Relaxed structures: I4/mmm In(110) on F-43m GaP(100)

5 cells of In(110) on 4 of GaP(100), with [1-13] along [01-1]; the film is strained by +3.9% and +3.0% in the plane and −5.3% along its normal. The learned potential PET-MAD placed the film on the substrate, for up to three pairs of terminations. DFT then relaxed up to 6 Å on each side of the interface, with the rest of the substrate held and the rest of the film rigid, and the same atoms of each slab alone.

The interface (Ga28In25P28), relaxed in r2SCAN+rVV10:
81
Lattice="0 7.6854 0 -7.6854 0 0 0 0 43.2" pbc="T T F"
Ga -5.764 1.923 7.362
Ga -1.921 5.766 7.362
P -1.918 0.254 7.493
P -1.916 3.591 7.493
P -5.761 4.096 7.493
P -5.759 7.434 7.493
Ga -7.683 3.841 8.941
Ga -3.838 3.842 8.94
Ga -7.681 7.685 8.94
Ga -3.84 7.684 8.941
P -7.679 1.92 10.325
P -3.845 1.92 10.324
P -3.836 5.762 10.325
P -0.002 5.763 10.324
Ga -5.759 1.921 11.68
Ga -1.92 1.922 11.672
Ga -5.763 5.765 11.672
Ga -1.917 5.763 11.68
P -5.764 0 13.033
P -1.921 0 13.033
P -5.764 3.843 13.033
P -1.921 3.843 13.033
Ga -3.843 0 14.391
Ga 0 0 14.391
Ga -3.843 3.843 14.391
Ga 0 3.843 14.391
P -3.843 1.921 15.75
P 0 1.921 15.75
P -3.843 5.764 15.75
P 0 5.764 15.75
Ga -5.764 1.921 17.109
Ga -1.921 1.921 17.109
Ga -5.764 5.764 17.109
Ga -1.921 5.764 17.109
P -5.764 0 18.467
P -1.921 0 18.467
P -5.764 3.843 18.467
P -1.921 3.843 18.467
Ga -3.84 3.846 19.825
Ga -0.004 3.844 19.834
Ga -3.839 7.683 19.833
Ga -0.002 7.681 19.825
P -3.837 1.929 21.183
P -0.006 1.913 21.184
P -3.834 5.758 21.196
P -0.009 5.769 21.197
Ga -5.764 1.92 22.529
Ga -5.764 5.763 22.542
Ga -1.922 1.92 22.555
Ga -1.922 5.763 22.58
P -5.767 0.003 23.891
P -1.98 0.01 23.943
P -5.761 3.837 23.891
P -1.865 3.83 23.942
Ga -3.896 0.042 25.263
Ga -7.633 3.798 25.26
In -0.019 0.106 25.545
In -3.824 3.737 25.546
In -7.436 5.539 27.395
In -4.097 5.987 27.4
In -4.235 1.619 27.517
In -7.303 2.226 27.516
In -1.926 1.923 29.242
In -5.292 4.013 29.464
In -1.923 5.763 29.488
In -6.252 7.516 29.459
In -1.168 0.382 31.737
In -5.78 1.919 31.737
In -2.705 3.456 31.737
In -7.317 4.993 31.737
In -4.242 6.53 31.737
In -3.473 1.145 33.947
In -0.399 2.682 33.947
In -5.01 4.219 33.947
In -1.936 5.756 33.947
In -6.547 7.293 33.947
In -1.167 0.38 36.158
In -5.778 1.918 36.158
In -2.704 3.455 36.158
In -7.315 4.992 36.158
In -4.241 6.529 36.158

The strained slab of I4/mmm In(110) alone (In25), relaxed in r2SCAN+rVV10:
25
Lattice="0 7.6854 0 -7.6854 0 0 0 0 22.4" pbc="T T F"
In -1.179 0.387 6.509
In -5.768 1.935 6.508
In -2.721 3.453 6.509
In -7.325 5.009 6.503
In -4.25 6.553 6.515
In -3.474 1.157 8.903
In -0.4 2.696 8.865
In -5.022 4.24 8.882
In -1.943 5.759 8.875
In -6.558 7.311 8.879
In -1.172 0.383 11.208
In -5.783 1.92 11.208
In -2.709 3.457 11.208
In -7.32 4.994 11.208
In -4.246 6.531 11.208
In -3.476 1.146 13.418
In -0.402 2.683 13.418
In -5.013 4.22 13.418
In -1.939 5.758 13.418
In -6.55 7.295 13.418
In -1.17 0.382 15.629
In -5.782 1.919 15.629
In -2.707 3.456 15.629
In -7.319 4.993 15.629
In -4.245 6.53 15.629

The interface (Ga28In25P28), relaxed in r2SCAN+rVV10:
81
Lattice="0 7.6854 0 -7.6854 0 0 0 0 43.2" pbc="T T F"
P -1.919 3.831 6.842
P -5.761 7.674 6.842
Ga -4.31 -0.001 8.539
Ga -3.376 3.841 8.534
Ga -0.467 3.842 8.539
Ga -7.219 7.684 8.534
P -7.683 1.92 9.816
P -3.843 1.922 9.816
P -3.841 5.763 9.816
P 0 5.765 9.816
Ga -5.763 1.947 11.197
Ga -1.92 1.894 11.195
Ga -5.763 5.737 11.195
Ga -1.92 5.79 11.197
P -1.922 3.842 12.539
P -5.765 7.684 12.539
P -5.765 3.842 12.566
P -1.922 7.685 12.566
Ga -3.843 0 13.905
Ga 0 0 13.905
Ga -3.843 3.843 13.905
Ga 0 3.843 13.905
P -3.843 1.921 15.264
P 0 1.921 15.264
P -3.843 5.764 15.264
P 0 5.764 15.264
Ga -5.764 1.921 16.622
Ga -1.921 1.921 16.622
Ga -5.764 5.764 16.622
Ga -1.921 5.764 16.622
P -5.764 0 17.981
P -1.921 0 17.981
P -5.764 3.843 17.981
P -1.921 3.843 17.981
Ga -3.843 0 19.34
Ga 0 0 19.34
Ga -3.843 3.843 19.34
Ga 0 3.843 19.34
P -7.67 1.924 20.713
P -3.87 1.923 20.695
P -7.675 5.768 20.703
P -3.864 5.769 20.7
Ga -1.937 1.961 22.023
Ga -1.933 5.822 22.031
Ga -5.761 1.905 22.12
Ga -5.766 5.744 22.102
P -1.971 0.065 23.388
P -1.944 3.896 23.355
P -5.723 3.83 23.507
P -5.804 7.653 23.498
Ga -0.064 3.791 24.747
Ga -3.849 7.578 24.833
Ga -0.101 7.678 24.83
Ga -3.748 3.841 24.889
P -0.24 1.925 26.181
P -3.432 5.762 26.247
In -2.857 1.98 26.608
In -0.795 5.822 26.57
In -6.043 4.036 27.031
In -5.569 0.734 27.091
In -4.187 5.94 28.864
In -0.108 2.043 29.087
In -7.11 6.818 29.138
In -2.846 0.805 29.328
In -1.476 4.619 29.42
In -4.716 3.029 29.493
In -1.623 1.444 32.056
In -6.234 2.981 32.056
In -3.16 4.518 32.056
In -0.085 6.055 32.056
In -4.697 7.592 32.056
In -7.001 0.67 34.267
In -3.927 2.207 34.267
In -0.853 3.744 34.267
In -5.464 5.281 34.267
In -2.39 6.818 34.267
In -1.621 1.442 36.477
In -6.232 2.979 36.477
In -3.158 4.516 36.477
In -0.084 6.053 36.477
In -4.695 7.59 36.477
